Relaxed structures from a DFT study of an O vacancy holding one H in amorphous In-Ga-Zn oxide (In:Ga:Zn = 3:1:1)

They can include metastable forms and reference structures, such as a clean host or a free molecule. Learned potentials proposed many of the starting structures, and made any amorphous part.

A periodic cell (Ga14HIn42O97Zn14, charge +1), relaxed in r2SCAN:
168
Lattice="13.0419 0 0 0 13.0419 0 0 0 13.0419" pbc="T T T"
O 3.088 4.159 0.097
In 4.883 0.806 0.162
O 1.74 6.854 0.195
In 7.846 12.635 0.153
In 6.85 9.66 0.306
O 9.802 12.358 0.544
O 9.06 9.507 0.685
In 5.059 4.427 0.8
O 5.017 6.543 0.806
O 11.495 1.33 0.899
In 12.966 6.038 0.935
In 3.365 8.128 0.901
O 6.179 11.643 0.944
O 7.456 4.416 0.976
O 11.319 4.573 1.034
O 1.417 2.323 1.176
In 1.662 11.2 1.239
O 5.529 2.4 1.388
Ga 9.451 4.871 1.351
O 3.506 12.972 1.425
In 12.52 2.955 1.738
O 8.058 1.052 1.834
H 12.911 0.356 1.878
Zn 2.34 3.981 1.928
In 6.929 6.87 1.877
Ga 7.457 2.831 2.077
O 9.129 6.581 2.079
O 3.339 10.212 2.098
In 9.865 10.764 2.072
O 6.628 8.891 2.338
Zn 2.229 1.051 2.406
O 0.549 0.104 2.532
O 9.307 3.381 2.502
O 0.629 4.615 2.495
In 4.829 11.671 2.471
In 10.097 1.159 2.58
O 12.857 7.134 2.748
O 4.018 4.26 2.762
O 3.157 7.458 2.835
O 0.488 10.483 2.915
O 8.227 11.387 3.347
O 10.87 12.259 3.269
O 10.588 9.248 3.358
Zn 7.418 0.22 3.616
In 4.731 2.29 3.566
O 11.639 2.347 3.571
O 6.269 5.933 3.603
Zn 9.832 7.494 3.571
O 5.51 0.21 3.72
In 12.588 8.902 3.747
O 6.692 2.821 3.782
Ga 0.132 5.737 3.901
In 3.476 9.201 3.925
O 2.852 1.744 4.037
In 4.159 5.99 3.996
In 12.812 12.039 4.109
In 7.115 9.788 4.182
Zn 10.392 3.8 4.323
O 5.108 10.543 4.282
O 9.037 0.838 4.565
O 11.549 5.358 4.655
In 6.744 4.465 5.067
O 1.595 5.744 5.07
In 9.777 11.914 5.18
Zn 12.456 2.007 5.34
O 1.983 9.677 5.307
O 8.771 4.048 5.367
O 3.798 7.595 5.371
Zn 4.965 12.203 5.408
O 4.714 4.613 5.54
O 9.601 7.404 5.481
O 12.84 7.919 5.54
O 0.389 0.267 5.721
O 6.784 8.38 5.673
O 11.739 11.3 5.838
O 3.099 12.389 5.761
O 0.996 2.862 5.948
O 8.441 10.5 5.919
In 2.378 1.267 6.14
In 1.812 7.691 6.082
Zn 8.781 5.803 6.217
In 9.023 1.912 6.437
O 10.974 2.659 6.355
In 11.422 6.701 6.384
Ga 1.247 4.555 6.458
Zn 5.083 8.517 6.455
O 4.292 2.126 6.605
Zn 8.504 8.684 6.584
Ga 2.641 10.847 6.599
O 6.241 12.811 6.641
O 7.088 2.47 7.02
O 7.091 5.521 7.099
Ga 12.854 12.144 7.095
Ga 4.247 3.933 7.168
O 4.271 10.217 7.182
O 9.312 12.895 7.162
Zn 7.646 11.69 7.262
O 12.817 5.261 7.382
Ga 5.709 1.299 7.457
O 10.106 5.518 7.591
O 2.55 4.367 7.713
O 1.186 11.062 7.716
In 11.265 3.786 8.136
O 1.754 7.325 8.072
O 4.72 7.677 8.221
O 2.172 1.115 8.41
O 8.392 8.068 8.395
In 7.459 3.918 8.512
O 11.457 7.809 8.475
In 6.598 6.911 8.645
O 12.153 12.895 8.618
O 9.414 2.818 8.683
O 5.284 4.087 8.674
Zn 1.752 2.969 8.905
O 6.946 10.891 8.878
In 13.035 6.518 9.07
In 5.03 9.865 9.111
In 10.127 12.55 9.091
O 12.813 2.819 9.193
O 5.26 1.02 9.253
Ga 3.113 7.494 9.319
O 10.013 10.515 9.306
In 9.736 6.615 9.376
Zn 1.343 10.324 9.499
Ga 11.207 9.212 9.737
O 3.046 9.289 9.838
In 3.299 0.149 9.868
Ga 12.575 1.163 9.906
O 7.886 5.642 9.875
O 8.443 0.293 10.01
O 11.381 5.324 9.968
In 8.189 9.594 10.097
O 6.346 8.426 10.225
In 6.532 12.51 10.325
Ga 8.974 2.031 10.361
O 7.226 2.91 10.383
O 12.889 9.428 10.352
O 4.631 11.542 10.442
In 4.926 3.083 10.48
O 2.682 3.672 10.482
O 1.232 6.897 10.594
O 3.89 6.57 10.718
O 2.012 11.71 10.738
O 10.885 0.912 10.771
O 9.864 8.279 10.796
O 0.735 1.047 11.319
O 3.737 1.492 11.583
Zn 3.474 10.241 11.586
O 9.563 3.136 11.726
In 2.335 5.476 11.665
O 7.528 10.921 11.675
In 11.261 4.397 11.841
In 7.815 4.481 11.77
O 5.69 4.658 11.805
In 5.571 7.149 11.815
In 0.541 8.338 12.013
O 6.563 0.704 12.056
O 12.184 11.813 12.079
Ga 0.878 12.322 12.074
In 1.858 2.615 12.166
O 0.308 4.346 12.334
Ga 11.117 0.143 12.543
O 9.505 5.621 12.543
O 4.799 9.07 12.636
O 2.026 9.539 12.831
O 7.402 7.549 12.856
O 11.869 7.48 12.876
In 9.696 7.721 12.907

A periodic cell (Ga14HIn42O97Zn14, charge +1), relaxed in HSE06:
168
Lattice="13.0419 0 0 0 13.0419 0 0 0 13.0419" pbc="T T T"
In 4.867 0.901 0.129
O 3.081 4.162 0.084
O 1.742 6.841 0.194
In 7.836 12.61 0.172
In 6.888 9.634 0.324
O 9.786 12.332 0.545
O 9.094 9.491 0.684
In 5.045 4.447 0.788
O 5.034 6.543 0.795
O 11.466 1.323 0.922
In 12.968 6.026 0.928
In 3.359 8.121 0.89
O 7.479 4.408 0.954
O 11.32 4.562 1.02
O 6.269 11.557 1.02
O 1.399 2.326 1.159
In 1.618 11.155 1.242
Ga 9.454 4.869 1.341
O 5.536 2.442 1.369
O 3.565 13.023 1.392
In 12.505 2.942 1.744
O 8.069 1.06 1.836
H 12.901 0.343 1.909
Zn 2.33 3.978 1.916
In 6.942 6.857 1.871
Ga 7.473 2.842 2.073
O 9.12 6.562 2.087
O 3.312 10.245 2.113
In 9.854 10.754 2.085
Zn 2.22 1.028 2.373
O 6.699 8.858 2.355
In 4.823 11.682 2.431
O 9.309 3.39 2.504
O 0.613 4.604 2.486
O 0.521 0.143 2.591
In 10.094 1.158 2.606
O 12.899 7.127 2.738
O 4.008 4.274 2.754
O 3.218 7.484 2.822
O 0.459 10.484 2.937
O 10.593 9.226 3.338
O 10.854 12.252 3.282
O 8.244 11.37 3.375
In 4.736 2.284 3.518
Zn 7.428 0.201 3.597
O 11.625 2.356 3.577
O 6.278 5.924 3.592
Zn 9.807 7.491 3.578
O 5.516 0.209 3.685
In 12.577 8.88 3.727
O 6.677 2.839 3.76
Ga 0.13 5.726 3.892
In 3.476 9.215 3.923
O 2.88 1.719 4.005
In 4.186 5.998 3.985
In 12.788 12.037 4.125
In 7.1 9.794 4.183
O 5.103 10.551 4.246
Zn 10.379 3.81 4.322
O 9.034 0.832 4.581
O 11.547 5.37 4.646
In 6.744 4.465 5.053
O 1.569 5.748 5.079
In 9.767 11.916 5.196
O 2.006 9.669 5.321
Zn 12.451 2.011 5.351
O 8.753 4.048 5.368
O 3.782 7.587 5.355
Zn 4.956 12.226 5.366
O 4.732 4.635 5.545
O 9.601 7.391 5.492
O 12.837 7.929 5.533
O 0.385 0.265 5.729
O 6.774 8.406 5.676
O 3.101 12.391 5.78
O 1.012 2.86 5.919
O 8.442 10.507 5.929
O 11.725 11.327 5.853
In 2.386 1.269 6.117
In 1.807 7.689 6.079
Zn 8.788 5.786 6.242
In 9.024 1.905 6.449
O 10.963 2.663 6.37
In 11.431 6.701 6.371
Ga 1.243 4.548 6.454
Zn 5.063 8.5 6.454
O 4.295 2.121 6.598
Zn 8.502 8.684 6.576
Ga 2.643 10.849 6.61
O 6.222 12.806 6.627
O 7.1 2.449 7.044
O 7.095 5.516 7.119
Ga 12.853 12.155 7.108
Ga 4.246 3.923 7.15
O 4.259 10.198 7.199
O 9.306 12.9 7.179
Zn 7.627 11.695 7.258
O 12.82 5.258 7.383
Ga 5.706 1.289 7.456
O 10.134 5.529 7.592
O 2.549 4.342 7.695
O 1.184 11.067 7.721
In 11.259 3.787 8.143
O 1.772 7.309 8.066
O 4.745 7.668 8.23
O 2.204 1.113 8.406
O 8.402 8.069 8.399
In 7.443 3.91 8.517
O 11.47 7.812 8.484
In 6.623 6.919 8.649
O 12.138 12.893 8.632
O 9.408 2.834 8.687
O 5.273 4.061 8.664
Zn 1.745 2.953 8.901
O 6.949 10.89 8.888
In 13.039 6.518 9.058
In 5.037 9.872 9.112
In 10.115 12.547 9.101
O 5.272 0.996 9.249
O 12.796 2.799 9.184
Ga 3.135 7.503 9.307
O 10.016 10.521 9.337
In 9.745 6.617 9.37
Zn 1.344 10.342 9.517
Ga 11.209 9.211 9.743
O 3.055 9.291 9.835
In 3.319 0.152 9.86
Ga 12.552 1.159 9.926
O 7.897 5.641 9.868
O 8.441 0.301 10.02
O 11.382 5.331 9.966
In 8.19 9.596 10.102
O 6.349 8.429 10.222
In 6.538 12.499 10.331
Ga 8.961 2.042 10.357
O 7.218 2.918 10.39
O 12.887 9.435 10.367
O 4.635 11.541 10.431
In 4.903 3.119 10.473
O 2.656 3.697 10.48
O 1.208 6.889 10.593
O 3.883 6.591 10.729
O 10.877 0.896 10.792
O 9.865 8.272 10.789
O 2.027 11.731 10.757
O 0.731 1.058 11.326
O 3.738 1.538 11.547
Zn 3.473 10.237 11.589
O 9.566 3.16 11.7
In 2.331 5.489 11.657
O 7.53 10.901 11.678
In 11.253 4.416 11.834
In 7.815 4.489 11.761
O 5.689 4.651 11.802
In 5.566 7.18 11.817
In 0.536 8.322 12.005
O 6.545 0.65 12.08
O 12.202 11.829 12.112
Ga 0.889 12.341 12.091
In 1.827 2.646 12.154
O 0.294 4.357 12.322
O 9.509 5.632 12.54
Ga 11.105 0.131 12.565
O 4.795 9.069 12.656
O 2.015 9.511 12.837
O 11.88 7.476 12.886
O 7.4 7.551 12.852
In 9.711 7.721 12.894
